Relaxed point defects in Ag2CdSiTe2Se2 (C2)

Each is one defect in a periodic cell, named by the atoms that it adds and removes. Nearby atoms may have rearranged, and its site needn't be the most stable one. Unless it was free, the lattice is the bulk crystal's, which may come from another functional.

Cd in place of one Si atom (Ag12Cd7Se12Si5Te12, charge -2), relaxed in r2SCAN+rVV10:
48
Lattice="-4.2161 9.0667 -5.4836 4.2161 9.0667 5.4836 5.1084 0 -10.8671" pbc="T T T"
Se 1.796 10.604 -14.393
Ag 2.435 5.835 -12.375
Ag 2.519 12.003 -12.395
Te 0.562 7.69 -11.619
Cd 4.927 9.219 -10.882
Cd 5.076 15.287 -10.9
Te 3.056 4.66 -9.986
Te 2.849 10.863 -9.924
Ag 0.989 8.871 -9.237
Se 5.596 7.443 -8.931
Se -1.13 10.512 -8.933
Se 5.661 13.536 -8.886
Si 3.834 6.207 -8.151
Cd 3.833 0.343 -8.146
Si 3.834 12.375 -8.15
Se 2.072 7.44 -7.367
Se 2.008 13.54 -7.418
Ag 6.678 8.87 -7.056
Ag -0.063 5.912 -7.02
Ag -0.088 11.93 -7.026
Te -2.041 7.78 -6.411
Te 4.816 10.862 -6.374
Te 4.611 4.654 -6.322
Cd 2.353 3.135 -5.495
Cd 2.737 9.219 -5.417
Cd 2.593 15.285 -5.397
Te 7.106 7.69 -4.675
Te 0.533 10.791 -4.604
Te 0.325 4.838 -4.517
Ag -1.424 8.891 -3.995
Ag 5.231 5.831 -3.936
Ag 5.163 12 -3.905
Se 3.14 7.45 -3.416
Se 3.076 13.526 -3.393
Si 1.279 0.259 -2.717
Si 1.279 6.323 -2.717
Si 1.28 12.305 -2.718
Se -0.58 7.453 -2.018
Se -0.511 13.533 -2.044
Se 5.868 10.603 -1.902
Ag 3.978 8.888 -1.438
Te 2.233 4.834 -0.919
Te 2.023 10.79 -0.831
Cd 0.205 3.132 0.064
Te 4.601 7.777 0.978
Ag 2.618 5.912 1.582
Ag 2.653 11.929 1.59
Se 3.688 10.511 3.5

Cd in place of one Si atom (Ag12Cd7Se12Si5Te12, charge -1, atomic moments summing to 0.7 μB), loosely relaxed in r2SCAN+rVV10:
48
Lattice="-4.2161 9.0667 -5.4836 4.2161 9.0667 5.4836 5.1084 0 -10.8671" pbc="T T T"
Se 1.746 10.574 -14.38
Ag 2.463 5.83 -12.373
Ag 2.494 11.985 -12.407
Te 0.585 7.65 -11.542
Cd 4.947 9.211 -10.886
Te 3.033 4.686 -9.957
Te 2.87 10.872 -9.935
Ag 0.982 8.942 -9.195
Se 5.615 7.444 -8.934
Se -1.135 10.522 -8.929
Se 5.65 13.577 -8.877
Cd 3.833 0.201 -8.15
Si 3.834 6.254 -8.15
Si 3.835 12.382 -8.15
Se 2.052 7.444 -7.366
Se 2.02 13.579 -7.423
Ag 6.686 8.94 -7.104
Ag -0.05 11.961 -7.058
Ag -0.082 5.911 -7.008
Te -2.034 7.798 -6.391
Te 4.799 10.87 -6.366
Te 4.635 4.684 -6.344
Cd 2.374 3.131 -5.51
Cd 2.718 9.212 -5.415
Cd 2.573 15.273 -5.338
Te 7.082 7.648 -4.757
Te 0.523 10.798 -4.622
Te 0.334 4.809 -4.523
Ag -1.422 8.926 -3.962
Ag 5.203 5.827 -3.928
Ag 5.178 11.985 -3.895
Se 3.13 7.439 -3.41
Se 3.084 13.502 -3.378
Si 1.28 0.248 -2.717
Si 1.279 6.291 -2.717
Si 1.28 12.287 -2.716
Se -0.524 13.505 -2.057
Se -0.571 7.439 -2.024
Se 5.921 10.575 -1.92
Ag 3.981 8.925 -1.472
Te 2.223 4.808 -0.911
Te 2.035 10.797 -0.81
Cd -0.015 15.272 -0.093
Cd 0.184 3.131 0.077
Te 4.592 7.799 0.959
Ag 2.64 5.912 1.571
Ag 2.613 11.959 1.625
Se 3.694 10.52 3.498

Si in place of one Se atom (Ag12Cd6Se11Si7Te12, charge -2), relaxed in r2SCAN+rVV10:
48
Lattice="-4.2161 9.0667 -5.4836 4.2161 9.0667 5.4836 5.1084 0 -10.8671" pbc="T T T"
Si 1.681 10.408 -14.185
Ag 2.311 12.091 -12.606
Ag 2.413 5.996 -12.437
Te 0.373 7.741 -11.756
Cd 5.024 9.198 -10.912
Cd 5.228 2.978 -10.482
Te 2.961 10.973 -10.107
Te 3.017 4.842 -10.006
Ag 1.109 9.024 -9.456
Se -1.114 10.491 -8.958
Se 5.637 7.53 -8.838
Se 5.654 13.528 -8.825
Si 3.955 0.343 -8.147
Si 3.801 6.341 -8.141
Si 3.839 12.298 -8.128
Se 1.991 7.573 -7.47
Se 1.966 13.414 -7.401
Ag -0.01 5.851 -7.106
Ag 6.769 8.944 -6.94
Ag -0.173 11.849 -6.941
Te -1.976 7.754 -6.496
Te 4.627 4.875 -6.256
Te 4.763 10.816 -6.287
Cd 2.504 3.121 -5.524
Cd 2.585 9.245 -5.396
Cd 2.488 15.198 -5.416
Te 0.386 4.789 -4.589
Te 7.21 7.807 -4.477
Te 0.362 10.72 -4.501
Ag -1.792 8.769 -3.951
Ag 5.332 5.919 -3.787
Ag 5.363 11.986 -3.837
Se 3.105 13.428 -3.457
Se 3.128 7.432 -3.446
Si 1.268 0.241 -2.764
Si 1.308 6.245 -2.715
Si 1.246 12.306 -2.731
Se -0.515 7.457 -2.076
Se 6.157 10.411 -1.952
Se -0.522 13.564 -2.004
Ag 4.016 8.899 -1.513
Te 2.115 4.717 -0.89
Te 2.109 10.821 -0.862
Cd 0.054 15.317 0.014
Te 4.557 7.772 0.926
Ag 2.578 5.877 1.553
Ag 2.658 11.954 1.587
Se 3.731 10.532 3.476

Si in place of one Se atom (Ag12Cd6Se11Si7Te12, charge -1, atomic moments summing to 0.5 μB), relaxed in r2SCAN+rVV10:
48
Lattice="-4.2161 9.0667 -5.4836 4.2161 9.0667 5.4836 5.1084 0 -10.8671" pbc="T T T"
Si 1.367 10.568 -14.372
Ag 2.713 11.627 -12.654
Ag 2.412 6.044 -12.553
Te 0.42 7.808 -11.772
Cd 5.045 9.17 -10.864
Cd 5.061 3.068 -10.781
Cd 5.108 15.305 -10.838
Te 2.913 4.889 -10.089
Te 2.925 10.852 -9.978
Ag 1.049 8.874 -9.308
Se -1.103 10.455 -8.906
Se 5.671 13.504 -8.875
Se 5.645 7.477 -8.82
Si 3.803 0.276 -8.16
Si 3.828 6.234 -8.166
Si 3.848 12.321 -8.133
Se 2.013 13.512 -7.46
Se 2.019 7.414 -7.38
Ag -0.135 11.983 -7.022
Ag -0.336 6.105 -6.884
Ag 6.708 8.908 -6.903
Te 4.792 4.57 -6.49
Te 4.778 10.855 -6.287
Te -2.121 8.044 -6.138
Cd 2.588 3.078 -5.494
Cd 2.676 9.163 -5.428
Cd 2.558 15.208 -5.408
Te 0.476 4.763 -4.613
Te 0.542 10.837 -4.6
Te 7.098 7.732 -4.465
Ag 5.198 5.696 -4.046
Ag 5.292 12.034 -3.832
Ag -1.619 9.391 -3.54
Se 3.189 7.375 -3.444
Se 3.157 13.564 -3.328
Si 1.255 0.251 -2.699
Si 1.319 6.251 -2.742
Si 1.326 12.341 -2.715
Se -0.501 7.481 -2.093
Se 6.095 10.425 -1.962
Se -0.501 13.517 -1.987
Ag 4.061 8.81 -1.473
Te 2.091 4.745 -0.878
Te 2.123 10.755 -0.905
Te 4.613 7.731 1.001
Ag 2.696 11.993 1.453
Ag 2.606 5.86 1.582
Se 3.626 10.521 3.371

Si in place of one Te atom (Ag12Cd6Se12Si7Te11, charge -2), loosely relaxed in r2SCAN+rVV10:
48
Lattice="-4.2161 9.0667 -5.4836 4.2161 9.0667 5.4836 5.1084 0 -10.8671" pbc="T T T"
Se 1.479 10.39 -14.393
Ag 2.01 12.166 -12.594
Ag 2.401 5.867 -12.402
Te 0.494 7.802 -11.783
Cd 4.96 15.177 -10.922
Cd 5.087 3.149 -10.825
Cd 5.065 9.227 -10.829
Te 2.93 10.942 -10.102
Te 3.011 4.821 -9.933
Ag 1.019 9.057 -9.369
Se -1.176 10.526 -8.965
Se 5.642 7.524 -8.862
Se 5.643 13.498 -8.854
Si 3.809 0.215 -8.183
Si 3.805 12.306 -8.158
Si 3.941 6.21 -7.939
Se 2.017 7.497 -7.519
Se 1.993 13.527 -7.458
Ag -0.143 11.95 -7.053
Ag -0.047 5.933 -6.95
Ag 6.699 8.84 -6.873
Te -2.136 7.714 -6.37
Si 4.932 4.955 -6.312
Te 4.711 10.794 -6.321
Cd 2.957 3.514 -5.592
Cd 2.557 9.122 -5.469
Cd 2.598 15.201 -5.411
Te 0.448 10.825 -4.593
Te 0.467 4.733 -4.53
Te 7.044 7.678 -4.42
Ag 4.993 5.692 -4.016
Ag -1.459 8.88 -3.984
Ag 5.342 11.925 -3.876
Se 3.081 7.48 -3.355
Se 3.178 13.483 -3.387
Si 1.291 0.228 -2.722
Si 1.241 6.288 -2.7
Si 1.319 12.315 -2.716
Se -0.588 7.469 -1.988
Se -0.587 13.379 -2.029
Se 6.28 10.52 -1.901
Ag 4.198 8.936 -1.477
Te 2.164 10.787 -0.873
Te 2.135 4.789 -0.849
Te 4.629 7.733 0.955
Ag 2.685 11.962 1.57
Ag 2.604 5.896 1.65
Se 3.658 10.46 3.48

Si in place of one Te atom (Ag12Cd6Se12Si7Te11, charge -1, atomic moments summing to 0.5 μB), loosely relaxed in r2SCAN+rVV10:
48
Lattice="-4.2161 9.0667 -5.4836 4.2161 9.0667 5.4836 5.1084 0 -10.8671" pbc="T T T"
Se 1.415 10.635 -14.192
Ag 2.472 5.924 -12.434
Ag 2.246 12.273 -12.239
Te 0.509 7.81 -11.788
Te 2.979 4.787 -9.981
Te 2.975 10.801 -9.997
Ag 0.96 8.965 -9.309
Se -1.163 10.539 -8.977
Se 5.644 7.47 -8.854
Se 5.666 13.499 -8.845
Si 3.815 0.264 -8.132
Si 3.835 12.307 -8.146
Si 3.891 6.185 -8.03
Se 2 7.43 -7.48
Se 2.003 13.509 -7.474
Ag -0.13 11.927 -7.032
Ag -0.134 5.913 -6.95
Ag 6.671 8.862 -6.921
Si 4.688 4.842 -6.329
Te -2.063 7.838 -6.333
Te 4.713 10.797 -6.308
Cd 2.726 3.405 -5.581
Cd 2.557 9.132 -5.481
Cd 2.573 15.242 -5.442
Te 0.438 10.806 -4.577
Te 0.365 4.714 -4.531
Te 7.168 7.756 -4.464
Ag 5.245 5.684 -4.108
Ag -1.656 9.058 -3.886
Ag 5.295 11.922 -3.857
Se 3.16 7.355 -3.494
Se 3.158 13.505 -3.42
Si 1.268 6.261 -2.759
Si 1.292 0.249 -2.736
Si 1.321 12.316 -2.737
Se -0.537 7.504 -2.07
Se -0.519 13.472 -2.008
Se 6.195 10.461 -1.909
Ag 4.121 8.825 -1.58
Te 2.155 4.792 -0.882
Te 2.197 10.773 -0.919
Cd -0.003 3.162 -0.004
Cd 0.026 9.175 0.003
Cd 0.003 15.238 -0.015
Te 4.613 7.766 0.938
Ag 2.618 5.891 1.622
Ag 2.622 11.879 1.56
Se 3.661 10.462 3.485

Si in place of one Ag atom (Ag11Cd6Se12Si7Te12, charge +3), relaxed in r2SCAN+rVV10:
48
Lattice="-4.2161 9.0667 -5.4836 4.2161 9.0667 5.4836 5.1084 0 -10.8671" pbc="T T T"
Se 1.718 10.363 -14.343
Si -0.315 9.101 -13.635
Ag 2.513 11.988 -12.468
Ag 2.471 5.96 -12.44
Te 0.499 7.728 -11.714
Cd 4.99 9.334 -10.781
Cd 5.11 15.102 -10.698
Te 3.023 4.699 -10.072
Te 2.829 10.889 -9.964
Ag 0.993 8.941 -9.3
Se 5.578 7.501 -8.923
Se -1.079 10.525 -8.835
Se 5.675 13.405 -8.751
Si 3.813 6.23 -8.216
Si 3.757 12.32 -8.1
Se 1.9 7.297 -7.532
Se 1.932 13.547 -7.428
Ag 6.509 8.953 -6.975
Ag -0.268 12.125 -6.986
Ag -0.152 5.696 -6.935
Te 4.749 4.765 -6.369
Te -1.985 7.799 -6.215
Te 4.592 10.815 -6.247
Cd 2.568 9.015 -5.625
Cd 2.637 3.152 -5.429
Cd 2.518 15.212 -5.41
Te 7.207 7.751 -4.578
Te 0.364 10.799 -4.633
Te 0.383 4.63 -4.499
Si -1.483 9.107 -4.041
Ag 5.207 5.902 -3.914
Ag 5.251 11.977 -3.839
Se 3.135 7.554 -3.459
Se 3.04 13.414 -3.417
Si 1.306 6.341 -2.902
Si 1.291 0.332 -2.674
Si 1.262 12.29 -2.563
Se -0.705 7.686 -2.314
Se 6.429 10.494 -2.033
Se -0.53 13.556 -1.99
Ag 4.331 8.946 -1.524
Te 2.12 5.064 -0.873
Te 2.173 10.676 -0.866
Cd 0.117 3.245 -0.139
Te 4.669 7.835 1.026
Ag 2.597 11.773 1.613
Ag 2.654 6.038 1.672
Se 3.655 10.443 3.592

Si in place of one Ag atom (Ag11Cd6Se12Si7Te12, charge +2, atomic moments summing to 0.6 μB), loosely relaxed in r2SCAN+rVV10:
48
Lattice="-4.2161 9.0667 -5.4836 4.2161 9.0667 5.4836 5.1084 0 -10.8671" pbc="T T T"
Se 1.47 10.56 -14.419
Ag 2.506 6.028 -12.505
Ag 2.479 11.947 -12.467
Te 0.51 7.806 -11.812
Cd 5.038 9.233 -10.851
Cd 5.144 15.174 -10.742
Te 2.942 4.796 -10.076
Te 2.898 10.839 -9.987
Ag 1.012 8.907 -9.34
Se 5.611 7.48 -8.895
Se -1.075 10.494 -8.886
Se 5.679 13.445 -8.773
Si 3.839 0.185 -8.189
Si 3.811 6.253 -8.196
Si 3.794 12.307 -8.125
Se 1.925 7.356 -7.488
Se 1.965 13.504 -7.425
Ag 6.548 8.941 -6.958
Ag -0.17 11.982 -6.989
Ag -0.154 5.768 -6.91
Te 4.726 4.758 -6.369
Te 4.621 10.804 -6.263
Te -1.988 7.853 -6.217
Cd 2.606 3.138 -5.457
Cd 2.562 9.036 -5.515
Cd 2.564 15.236 -5.442
Te 7.198 7.771 -4.554
Te 0.343 10.759 -4.568
Te 0.42 4.655 -4.489
Ag 5.263 5.85 -3.912
Si -1.602 9.113 -3.889
Ag 5.226 12.016 -3.873
Se 3.189 7.46 -3.43
Se 3.032 13.465 -3.401
Si 1.382 6.246 -2.784
Si 1.293 0.313 -2.69
Si 1.245 12.295 -2.604
Se -0.509 7.558 -2.22
Se 6.278 10.507 -2.027
Se -0.547 13.534 -1.964
Ag 4.226 8.909 -1.508
Te 2.166 10.725 -0.87
Te 2.207 4.877 -0.826
Cd -0.004 3.282 -0.151
Te 4.669 7.808 1.008
Ag 2.611 11.836 1.591
Ag 2.67 5.993 1.661
Se 3.646 10.451 3.535

Si in place of one Cd atom (Ag12Cd5Se12Si7Te12, charge +2), loosely relaxed in r2SCAN+rVV10:
48
Lattice="-4.2161 9.0667 -5.4836 4.2161 9.0667 5.4836 5.1084 0 -10.8671" pbc="T T T"
Se 1.447 10.605 -14.553
Ag 2.493 11.945 -12.559
Ag 2.376 5.864 -12.372
Te 0.517 7.924 -11.891
Si 5.096 2.995 -10.864
Cd 5.089 9.258 -10.856
Cd 5.07 15.223 -10.862
Te 3.147 4.539 -10.089
Te 2.893 10.856 -10.041
Ag 1.056 8.913 -9.353
Se 5.701 7.458 -8.891
Se -1.067 10.484 -8.855
Se 5.567 13.527 -8.818
Si 3.739 0.273 -8.271
Si 3.936 6.22 -8.163
Si 3.731 12.34 -8.157
Se 2.032 7.32 -7.549
Se 1.942 13.561 -7.395
Ag -0.093 5.832 -6.958
Ag 6.619 8.98 -6.964
Ag -0.104 11.933 -6.921
Te 4.602 10.764 -6.371
Te 4.731 4.688 -6.334
Te -2.053 7.752 -6.302
Cd 2.545 3.105 -5.423
Cd 2.545 9.036 -5.429
Cd 2.542 15.373 -5.426
Te 7.098 7.771 -4.555
Te 0.359 4.69 -4.521
Te 0.486 10.774 -4.513
Ag 5.15 11.912 -3.956
Ag 5.167 5.825 -3.89
Ag -1.439 8.915 -3.913
Se 3.136 13.561 -3.455
Se 3.048 7.327 -3.299
Si 1.151 6.215 -2.683
Si 1.345 12.333 -2.704
Si 1.349 0.274 -2.589
Se 6.166 10.503 -2.011
Se -0.499 13.496 -2.024
Se -0.62 7.438 -1.941
Ag 4.073 8.91 -1.499
Te 2.184 10.83 -0.836
Te 1.939 4.554 -0.74
Te 4.56 7.919 1.041
Ag 2.696 5.875 1.565
Ag 2.545 11.977 1.642
Se 3.659 10.653 3.644

Si in place of one Cd atom (Ag12Cd5Se12Si7Te12, charge +1, atomic moments summing to 0.6 μB), relaxed in r2SCAN+rVV10:
48
Lattice="-4.2161 9.0667 -5.4836 4.2161 9.0667 5.4836 5.1084 0 -10.8671" pbc="T T T"
Se 1.394 10.511 -14.438
Ag 2.472 11.937 -12.535
Ag 2.422 5.862 -12.407
Te 0.49 7.806 -11.823
Cd 5.091 9.221 -10.859
Cd 5.083 15.24 -10.864
Te 3.096 4.654 -10.037
Te 2.912 10.835 -10.029
Ag 1.027 8.916 -9.357
Se 5.678 7.468 -8.857
Se -1.094 10.472 -8.878
Se 5.6 13.512 -8.84
Si 3.762 0.209 -8.18
Si 3.768 12.323 -8.161
Si 3.877 6.259 -8.144
Se 2.005 7.394 -7.488
Se 1.95 13.514 -7.427
Ag -0.099 5.844 -6.965
Ag 6.639 8.97 -6.951
Ag -0.159 11.956 -6.95
Te 4.713 4.715 -6.331
Te -2.049 7.761 -6.333
Te 4.653 10.798 -6.341
Cd 2.543 3.124 -5.424
Cd 2.543 9.13 -5.433
Cd 2.534 15.258 -5.423
Te 0.375 4.721 -4.525
Te 7.116 7.767 -4.525
Te 0.432 10.801 -4.532
Ag 5.178 5.844 -3.888
Ag -1.522 8.948 -3.913
Ag 5.225 11.946 -3.917
Se 3.082 7.408 -3.377
Se 3.127 13.512 -3.425
Si 1.316 0.224 -2.665
Si 1.213 6.272 -2.717
Si 1.309 12.317 -2.699
Se -0.596 7.463 -1.992
Se 6.183 10.482 -1.979
Se -0.526 13.5 -2.015
Ag 4.08 8.915 -1.504
Te 2.002 4.684 -0.829
Te 2.166 10.818 -0.839
Si 0.012 3.01 0.015
Te 4.581 7.823 0.977
Ag 2.657 5.866 1.562
Ag 2.592 11.952 1.644
Se 3.689 10.556 3.579
